Relaxed structures: Fm-3m MgSe(100) on P4mm BaTiO3(100)

5 cells of MgSe(100) on 5 of BaTiO3(100), with [03-1] along [02-1]; the film is strained by +4.8% and +3.2% in the plane and −2.0% along its normal. The learned potential PET-MAD placed the film on the substrate, for up to three pairs of terminations. DFT then relaxed up to 6 Å on each side of the interface, with the rest of the substrate held and the rest of the film rigid, and the same atoms of each slab alone.

The interface (25 Ba, 35 Mg, 75 O, 35 Se and 25 Ti atoms), relaxed in r2SCAN+rVV10:
195
Lattice="-7.9523 4.0379 0 -3.9762 -8.0758 0 0 0 50.4" pbc="T T F"
O -5.971 -6.108 6.923
O -9.947 -2.07 6.923
O -5.971 -2.07 6.923
O -1.995 -2.07 6.923
O -5.971 1.968 6.923
Ba -3.967 -8.055 6.968
Ba -7.943 -4.018 6.968
Ba -3.967 -4.018 6.968
Ba -7.943 0.02 6.968
Ba -3.966 0.02 6.968
O -3.985 -6.096 8.834
Ti -5.949 -6.001 8.816
O -9.943 -4.107 8.826
O -5.966 -4.107 8.826
O -7.961 -2.058 8.834
O -3.985 -2.058 8.834
Ti -9.925 -1.964 8.816
Ti -5.949 -1.964 8.816
Ti -1.972 -1.964 8.816
O -9.943 -0.069 8.826
O -5.966 -0.069 8.826
O -1.99 -0.069 8.826
O -7.961 1.98 8.834
O -3.985 1.98 8.834
Ti -5.949 2.074 8.816
Ba -3.973 -8.062 10.873
O -5.966 -6.103 10.863
Ba -7.949 -4.024 10.873
Ba -3.973 -4.024 10.873
O -9.943 -2.065 10.863
O -5.966 -2.065 10.863
O -1.99 -2.065 10.863
Ba -7.949 0.014 10.873
Ba -3.973 0.014 10.873
O -5.966 1.973 10.863
O -3.976 -6.101 12.834
Ti -5.964 -5.989 12.834
O -9.94 -4.123 12.834
O -5.964 -4.123 12.834
O -7.952 -2.064 12.834
O -3.976 -2.063 12.834
Ti -9.94 -1.951 12.834
Ti -5.964 -1.951 12.834
Ti -1.988 -1.951 12.834
O -9.94 -0.085 12.834
O -5.964 -0.085 12.834
O -1.988 -0.085 12.834
O -7.952 1.974 12.834
O -3.976 1.974 12.834
Ti -5.964 2.087 12.834
Ba -3.976 -8.063 14.822
O -5.964 -6.101 14.822
Ba -7.952 -4.025 14.822
Ba -3.976 -4.025 14.822
O -9.94 -2.064 14.822
O -5.964 -2.063 14.822
O -1.988 -2.063 14.822
Ba -7.952 0.013 14.822
Ba -3.976 0.013 14.822
O -5.964 1.974 14.822
O -3.976 -6.101 16.81
Ti -5.964 -5.989 16.81
O -9.94 -4.123 16.81
O -5.964 -4.123 16.81
O -7.952 -2.064 16.81
O -3.976 -2.063 16.81
Ti -9.94 -1.951 16.81
Ti -5.964 -1.951 16.81
Ti -1.988 -1.951 16.81
O -9.94 -0.085 16.81
O -5.964 -0.085 16.81
O -1.988 -0.085 16.81
O -7.952 1.974 16.81
O -3.976 1.974 16.81
Ti -5.964 2.087 16.81
Ba -3.976 -8.063 18.798
O -5.964 -6.101 18.798
Ba -7.952 -4.025 18.798
Ba -3.976 -4.025 18.798
O -9.94 -2.064 18.798
O -5.964 -2.063 18.798
O -1.988 -2.063 18.798
Ba -7.952 0.013 18.798
Ba -3.976 0.013 18.798
O -5.964 1.974 18.798
Ti -5.959 -6.004 20.661
O -4.048 -6.14 20.822
O -5.966 -4.17 20.805
O -9.943 -4.118 20.778
O -7.999 -2.083 20.793
O -3.981 -2.072 20.76
Ti -9.9 -1.968 20.784
Ti -5.892 -1.933 20.806
Ti -1.98 -1.927 20.81
O -9.978 -0.11 20.801
O -5.944 -0.106 20.78
O -2.009 -0.062 20.808
O -7.964 1.993 20.792
O -3.933 1.966 20.808
Ti -5.967 2.121 20.826
O -5.922 -2.105 22.73
O -2.045 -2.012 22.742
Ba -7.948 0.005 22.704
O -5.879 1.977 22.714
Ba -4.035 -4.108 22.825
Ba -7.935 -4.047 22.829
O -9.988 -2.137 22.774
Ba -4.068 -7.996 22.942
Ba -3.912 0.078 22.885
O -5.964 -6.074 23.259
O -9.866 -0.159 24.526
O -5.948 0.022 24.535
O -7.985 1.942 24.475
O -9.915 -4.205 24.594
O -3.995 -2.146 24.58
O -7.799 -2.016 24.596
Ti -2.144 -2.176 24.701
Ti -9.826 -1.967 24.675
Ti -5.971 -1.763 24.685
Ti -6.222 2.105 24.711
Ti -6.138 -5.813 25.089
O -3.619 -6.262 25.248
O -7.95 -5.964 25.285
O -5.828 -4.038 25.27
O -2.069 -0.474 25.32
Mg -11.278 -3.058 27.096
Mg -5.108 -3.61 27.204
Mg -8.419 -5.425 27.283
Se -2.486 -3.379 27.312
Se -8.655 -2.792 27.34
Se -5.339 -0.986 27.299
Mg -2.674 -0.719 27.265
Se -7.053 2.372 27.304
Mg -7.909 -0.209 27.549
Se -5.812 -6.259 27.604
Mg -2.709 -3.675 30.026
Se -5.511 -3.435 30.016
Mg -8.398 -2.969 30.029
Se -11.104 -2.597 30.04
Se -2.3 -0.922 30.022
Mg -5.123 -0.678 30.039
Se -4.646 2.225 30.024
Mg -7.377 2.672 30.047
Se -7.882 -0.145 30.125
Mg -5.871 -6.206 30.208
Se -5.89 -6.227 32.732
Se -2.709 -3.804 32.732
Mg -5.492 -3.4 32.732
Se -8.275 -2.997 32.732
Mg -11.059 -2.593 32.732
Mg -2.311 -0.978 32.732
Se -5.095 -0.574 32.732
Mg -7.878 -0.17 32.732
Mg -4.697 2.253 32.732
Se -7.48 2.656 32.732
Mg -5.89 -6.227 35.404
Mg -2.709 -3.804 35.404
Se -5.492 -3.4 35.404
Mg -8.275 -2.997 35.404
Se -11.059 -2.593 35.404
Se -2.311 -0.978 35.404
Mg -5.095 -0.574 35.404
Se -7.878 -0.17 35.404
Se -4.697 2.253 35.404
Mg -7.48 2.656 35.404
Se -5.89 -6.227 38.076
Se -2.709 -3.804 38.076
Mg -5.492 -3.4 38.076
Se -8.275 -2.997 38.076
Mg -11.059 -2.593 38.076
Mg -2.311 -0.978 38.076
Se -5.095 -0.574 38.076
Mg -7.878 -0.17 38.076
Mg -4.697 2.253 38.076
Se -7.48 2.656 38.076
Se -5.491 -3.405 40.715
Se -11.058 -2.598 40.715
Se -2.31 -0.983 40.715
Se -7.877 -0.175 40.715
Se -4.696 2.248 40.715
Mg -5.879 -6.22 40.801
Mg -2.698 -3.798 40.801
Mg -8.265 -2.99 40.801
Mg -5.084 -0.567 40.801
Mg -7.47 2.663 40.801
Mg -5.485 -3.393 43.296
Mg -11.052 -2.585 43.296
Mg -2.304 -0.97 43.296
Mg -7.871 -0.163 43.296
Mg -4.69 2.26 43.296
Se -5.887 -6.229 43.49
Se -2.706 -3.806 43.49
Se -8.273 -2.998 43.49
Se -5.092 -0.576 43.49
Se -7.477 2.655 43.49

The strained slab of Fm-3m MgSe(100) alone (35 Mg and 35 Se atoms), relaxed in r2SCAN+rVV10:
70
Lattice="-7.9523 4.0379 0 -3.9762 -8.0758 0 0 0 30.24" pbc="T T F"
Se -5.885 -6.242 7.034
Se -2.702 -3.822 7.033
Se -8.269 -3.015 7.033
Se -5.091 -0.59 7.032
Se -7.477 2.644 7.033
Mg -5.486 -3.402 7.229
Mg -11.048 -2.598 7.229
Mg -2.3 -0.98 7.229
Mg -7.869 -0.167 7.229
Mg -4.681 2.249 7.228
Mg -5.886 -6.242 9.726
Mg -2.703 -3.817 9.725
Mg -8.268 -3.007 9.726
Mg -5.09 -0.585 9.724
Mg -7.473 2.649 9.726
Se -5.487 -3.418 9.812
Se -11.055 -2.611 9.812
Se -2.307 -0.994 9.813
Se -7.875 -0.189 9.812
Se -4.694 2.235 9.812
Se -5.886 -6.24 12.45
Se -2.705 -3.817 12.45
Mg -5.489 -3.413 12.45
Se -8.272 -3.009 12.45
Mg -11.055 -2.606 12.45
Mg -2.308 -0.99 12.45
Se -5.091 -0.587 12.45
Mg -7.874 -0.183 12.45
Mg -4.693 2.24 12.45
Se -7.477 2.644 12.45
Mg -5.886 -6.24 15.122
Mg -2.705 -3.817 15.122
Se -5.489 -3.413 15.122
Mg -8.272 -3.009 15.122
Se -11.055 -2.606 15.122
Se -2.308 -0.99 15.122
Mg -5.091 -0.587 15.122
Se -7.874 -0.183 15.122
Se -4.693 2.24 15.122
Mg -7.477 2.644 15.122
Se -5.886 -6.24 17.794
Se -2.705 -3.817 17.794
Mg -5.489 -3.413 17.794
Se -8.272 -3.009 17.794
Mg -11.055 -2.606 17.794
Mg -2.308 -0.99 17.794
Se -5.091 -0.587 17.794
Mg -7.874 -0.183 17.794
Mg -4.693 2.24 17.794
Se -7.477 2.644 17.794
Se -5.488 -3.418 20.432
Se -11.055 -2.611 20.432
Se -2.307 -0.995 20.432
Se -7.873 -0.188 20.432
Se -4.693 2.235 20.432
Mg -5.876 -6.233 20.518
Mg -2.695 -3.81 20.518
Mg -8.261 -3.003 20.518
Mg -5.081 -0.58 20.518
Mg -7.466 2.65 20.518
Mg -5.482 -3.406 23.014
Mg -11.048 -2.598 23.014
Mg -2.301 -0.983 23.014
Mg -7.867 -0.176 23.014
Mg -4.686 2.247 23.014
Se -5.883 -6.242 23.208
Se -2.703 -3.819 23.208
Se -8.269 -3.011 23.208
Se -5.088 -0.589 23.208
Se -7.474 2.642 23.208

The interface (25 Ba, 35 Mg, 75 O, 35 Se and 25 Ti atoms), relaxed in r2SCAN+rVV10:
195
Lattice="-7.9523 4.0379 0 -3.9762 -8.0758 0 0 0 51.2" pbc="T T F"
O -3.88 -6.147 6.891
O -9.894 -4.188 6.913
O -5.917 -4.189 6.913
O -7.856 -2.109 6.891
O -3.88 -2.109 6.891
O -9.893 -0.151 6.913
O -5.917 -0.151 6.913
O -1.941 -0.151 6.913
O -7.856 1.929 6.891
O -3.88 1.929 6.891
Ti -6.04 -5.98 7.024
Ti -10.016 -1.942 7.024
Ti -6.04 -1.942 7.024
Ti -2.064 -1.942 7.024
Ti -6.04 2.096 7.024
Ba -7.971 -4.029 8.824
Ba -3.995 -4.029 8.824
Ba -7.971 0.009 8.824
Ba -3.995 0.009 8.824
Ba -0.019 0.009 8.824
O -5.942 -6.109 8.904
O -9.918 -2.072 8.904
O -5.942 -2.072 8.904
O -1.966 -2.072 8.904
O -5.942 1.966 8.904
O -3.928 -6.114 10.891
Ti -6.033 -5.975 10.909
O -9.921 -4.141 10.894
O -5.945 -4.141 10.894
O -7.904 -2.076 10.891
O -3.928 -2.076 10.891
Ti -10.009 -1.937 10.909
Ti -6.033 -1.937 10.909
Ti -2.057 -1.937 10.909
O -9.921 -0.103 10.894
O -5.945 -0.103 10.894
O -1.969 -0.103 10.894
O -7.904 1.962 10.891
O -3.928 1.962 10.891
Ti -6.033 2.101 10.909
Ba -3.976 -8.063 12.877
O -5.964 -6.101 12.877
Ba -7.952 -4.025 12.877
Ba -3.976 -4.025 12.877
O -9.94 -2.064 12.877
O -5.964 -2.063 12.877
O -1.988 -2.063 12.877
Ba -7.952 0.013 12.877
Ba -3.976 0.013 12.877
O -5.964 1.974 12.877
O -3.976 -6.101 14.865
Ti -5.964 -5.989 14.865
O -9.94 -4.123 14.865
O -5.964 -4.123 14.865
O -7.952 -2.064 14.865
O -3.976 -2.063 14.865
Ti -9.94 -1.951 14.865
Ti -5.964 -1.951 14.865
Ti -1.988 -1.951 14.865
O -9.94 -0.085 14.865
O -5.964 -0.085 14.865
O -1.988 -0.085 14.865
O -7.952 1.974 14.865
O -3.976 1.974 14.865
Ti -5.964 2.087 14.865
Ba -3.976 -8.063 16.853
O -5.964 -6.101 16.853
Ba -7.952 -4.025 16.853
Ba -3.976 -4.025 16.853
O -9.94 -2.064 16.853
O -5.964 -2.063 16.853
O -1.988 -2.063 16.853
Ba -7.952 0.013 16.853
Ba -3.976 0.013 16.853
O -5.964 1.974 16.853
O -3.976 -6.101 18.841
Ti -5.964 -5.989 18.841
O -9.94 -4.123 18.841
O -5.964 -4.123 18.841
O -7.952 -2.064 18.841
O -3.976 -2.063 18.841
Ti -9.94 -1.951 18.841
Ti -5.964 -1.951 18.841
Ti -1.988 -1.951 18.841
O -9.94 -0.085 18.841
O -5.964 -0.085 18.841
O -1.988 -0.085 18.841
O -7.952 1.974 18.841
O -3.976 1.974 18.841
Ti -5.964 2.087 18.841
O -5.939 -6.099 20.801
Ba -7.922 -4.066 20.82
Ba -4.006 -3.993 20.822
O -5.998 -2.068 20.809
O -1.984 -2.091 20.805
Ba -7.917 0.038 20.824
Ba -3.982 0.011 20.816
Ba -0.036 -0.025 20.817
O -5.969 1.997 20.805
O -9.937 -2.056 20.861
Ti -9.948 -2.011 22.678
O -5.963 -4.1 22.847
O -3.986 -2.058 22.826
O -5.979 -0.065 22.846
O -1.99 -0.065 22.823
O -7.952 1.982 22.842
O -3.979 1.992 22.813
O -3.921 -6.105 22.924
Ti -6.001 -5.999 22.897
O -9.947 -4.048 22.931
Ti -5.927 -1.979 22.909
Ti -1.978 -1.935 22.897
O -9.939 -0.136 22.94
Ti -5.971 2.055 22.909
O -8.022 -2.075 22.959
O -6.006 -6.117 24.722
O -5.931 -2.071 24.749
O -1.994 -2.025 24.738
O -5.946 1.945 24.733
Ba -3.942 -4.087 24.798
Ba -11.9 -3.999 24.828
Ba -7.961 -3.975 24.826
Ba -8.001 -0.006 24.782
Ba -3.985 0.002 24.773
O -10.04 -2.088 25.56
Mg -10.018 -2.014 27.461
Se -5.204 -5.801 28.085
Se -1.961 -3.345 28.107
Se -7.41 -2.515 28.124
Se -6.692 2.935 28.094
Se -4.277 -0.199 28.175
Mg -7.866 -5.563 28.426
Mg -4.769 -3.04 28.417
Mg -1.506 -0.662 28.403
Mg -7.019 0.269 28.45
Mg -5.042 -5.845 30.81
Mg -1.959 -3.51 30.84
Mg -7.577 -2.57 30.844
Se -10.286 -2.195 30.839
Mg -6.688 3.153 30.827
Se -7.906 -5.407 30.943
Se -4.712 -2.993 30.946
Se -1.528 -0.566 30.934
Mg -4.303 -0.189 30.9
Se -7.104 0.226 30.96
Se -5.115 -5.826 33.57
Mg -7.899 -5.422 33.57
Se -1.934 -3.403 33.57
Mg -4.718 -3 33.57
Se -7.501 -2.596 33.57
Mg -10.284 -2.192 33.57
Mg -1.537 -0.577 33.57
Se -4.32 -0.173 33.57
Mg -7.103 0.231 33.57
Se -6.706 3.057 33.57
Mg -5.115 -5.826 36.242
Se -7.899 -5.422 36.242
Mg -1.934 -3.403 36.242
Se -4.718 -3 36.242
Mg -7.501 -2.596 36.242
Se -10.284 -2.192 36.242
Se -1.537 -0.577 36.242
Mg -4.32 -0.173 36.242
Se -7.103 0.231 36.242
Mg -6.706 3.057 36.242
Se -5.115 -5.826 38.914
Mg -7.899 -5.422 38.914
Se -1.934 -3.403 38.914
Mg -4.718 -3 38.914
Se -7.501 -2.596 38.914
Mg -10.284 -2.192 38.914
Mg -1.537 -0.577 38.914
Se -4.32 -0.173 38.914
Mg -7.103 0.231 38.914
Se -6.706 3.057 38.914
Mg -5.105 -5.819 41.638
Se -7.898 -5.427 41.552
Mg -1.924 -3.397 41.638
Se -4.717 -3.005 41.552
Mg -7.49 -2.589 41.638
Se -10.283 -2.197 41.552
Se -1.536 -0.582 41.552
Mg -4.309 -0.166 41.638
Se -7.103 0.226 41.552
Mg -6.695 3.064 41.638
Mg -7.891 -5.415 44.134
Mg -4.71 -2.992 44.134
Mg -10.277 -2.185 44.134
Mg -1.53 -0.57 44.134
Mg -7.096 0.238 44.134
Se -5.112 -5.828 44.328
Se -1.931 -3.405 44.328
Se -7.498 -2.598 44.328
Se -4.317 -0.175 44.328
Se -6.703 3.055 44.328
